Relaxed surfaces of HgCd3Te4 (P-4m2)

Miller indices refer to the conventional cell with roughly a = 4.6 Å, c = 13.0 Å. A slab's termination, or an adsorbate's site, needn't be the most stable one. Unless it was free, the lattice is the bulk crystal's, which may come from another functional.

A (100) slab (9 Cd, 3 Hg and 12 Te atoms), relaxed in PBEsol with the first 8 atoms held:
24
Lattice="4.5929 0 0 0 12.982 0 0 0 25.8622" pbc="T T F"
Hg 0 0 11.783
Te 2.296 1.632 11.783
Cd 0 6.491 11.783
Te 2.296 8.112 11.783
Cd 2.296 3.249 14.079
Te 0 4.87 14.079
Cd 2.296 9.733 14.079
Te 0 11.35 14.079
Te 2.296 1.74 6.995
Te 2.296 8.236 6.975
Hg 0 0.439 7.79
Cd 0 6.942 7.777
Cd 2.296 3.164 9.398
Cd 2.296 9.644 9.386
Te 0 4.81 9.529
Te 0 11.283 9.536
Te 2.296 1.558 16.323
Te 2.296 8.055 16.334
Cd 0 6.406 16.471
Hg 0 12.866 16.49
Cd 2.296 3.691 18.071
Cd 2.296 10.175 18.095
Te 0 4.991 18.874
Te 0 11.474 18.906

A (114) slab (15 Cd, 5 Hg and 20 Te atoms), relaxed in PBEsol:
40
Lattice="6.4953 0 0 0 18.3654 0 0 0 23.5761" pbc="T T F"
Te 4.822 2.294 6.998
Te 4.861 6.877 6.963
Te 4.822 11.487 6.989
Te 4.815 16.069 6.997
Cd 6.146 4.577 7.79
Hg 6.136 9.194 7.765
Cd 6.122 13.779 7.792
Cd 6.118 18.362 7.791
Cd 3.399 2.288 9.4
Hg 3.454 6.881 9.362
Cd 3.403 11.47 9.394
Cd 3.41 16.065 9.408
Te 1.779 4.592 9.531
Te 1.773 9.17 9.519
Te 1.766 13.77 9.526
Te 1.762 18.356 9.528
Te 4.948 2.275 11.784
Hg 0.085 4.582 11.788
Te 4.948 6.889 11.792
Cd 0.108 9.175 11.777
Te 4.951 11.468 11.78
Cd 0.099 13.765 11.788
Te 4.951 16.062 11.796
Cd 0.108 18.355 11.799
Te 1.779 4.573 14.046
Te 1.762 9.174 14.048
Te 1.766 13.76 14.05
Te 1.773 18.36 14.057
Hg 3.454 2.284 14.214
Cd 3.399 6.877 14.177
Cd 3.41 11.465 14.168
Cd 3.403 16.06 14.182
Cd 6.146 4.588 15.786
Cd 6.118 9.168 15.786
Cd 6.122 13.751 15.784
Hg 6.136 18.336 15.811
Te 4.861 2.287 16.613
Te 4.822 6.871 16.578
Te 4.815 11.461 16.579
Te 4.822 16.043 16.588

A (113) slab (24 Cd, 8 Hg and 32 Te atoms), relaxed in PBEsol with the first 22 atoms held:
64
Lattice="12.9906 0 0 3.2476 16.2314 0 0 0 24.77" pbc="T T F"
Cd 3.248 7.784 10.754
Cd 9.743 7.784 10.754
Te 1.624 5.513 11.079
Te 8.119 5.513 11.079
Cd 3.248 3.242 11.405
Cd 9.743 3.242 11.405
Te 1.624 0.971 11.731
Te 8.119 0.971 11.731
Cd 6.495 14.931 12.057
Cd 12.991 14.931 12.057
Te 4.871 12.663 12.385
Te 11.367 12.663 12.385
Hg 6.495 10.383 12.704
Hg 12.991 10.383 12.704
Te 4.871 8.103 13.023
Te 11.367 8.103 13.023
Cd 6.495 5.835 13.351
Cd 12.991 5.835 13.351
Te 4.871 3.564 13.677
Te 11.367 3.564 13.677
Cd 6.495 1.293 14.003
Cd 12.991 1.293 14.003
Te 1.96 0.701 7.149
Te 4.544 11.807 7.612
Te 11.147 11.934 7.699
Hg 5.337 14.37 7.665
Te 11.083 7.424 8.298
Te 4.64 7.48 8.334
Hg 13.038 13.502 8.602
Cd 12.43 9.722 8.815
Cd 6.034 9.787 8.81
Te 4.597 2.962 8.946
Te 11.124 2.926 8.981
Cd 0.25 1.161 9.219
Cd 5.939 5.301 9.41
Cd 12.417 5.295 9.401
Te 7.903 14.633 9.621
Te 14.869 14.853 9.926
Cd 5.921 0.832 10.023
Hg 3.31 12.369 10.054
Hg 9.678 12.587 10.127
Te 14.619 10.089 10.446
Te 8.18 10.126 10.456
Te 8.143 15.183 14.303
Te 14.596 15.25 14.332
Cd 9.773 12.849 14.716
Cd 3.235 12.976 14.663
Hg 2.718 8.155 14.758
Te 8.331 10.409 14.881
Te 14.596 10.72 15.014
Cd 2.682 3.83 15.331
Cd 9.174 3.72 15.365
Hg 10.116 7.757 15.636
Te 7.903 6.109 15.758
Te 1.295 6.14 15.853
Cd 5.974 15.648 15.938
Cd 12.41 15.428 16.012
Cd 6.539 11.913 16.082
Te 7.856 1.567 16.438
Te 1.352 1.695 16.446
Cd 12.334 10.811 16.726
Te 11.137 13.264 17.11
Te 4.659 13.458 17.079
Te 11.564 8.476 17.77
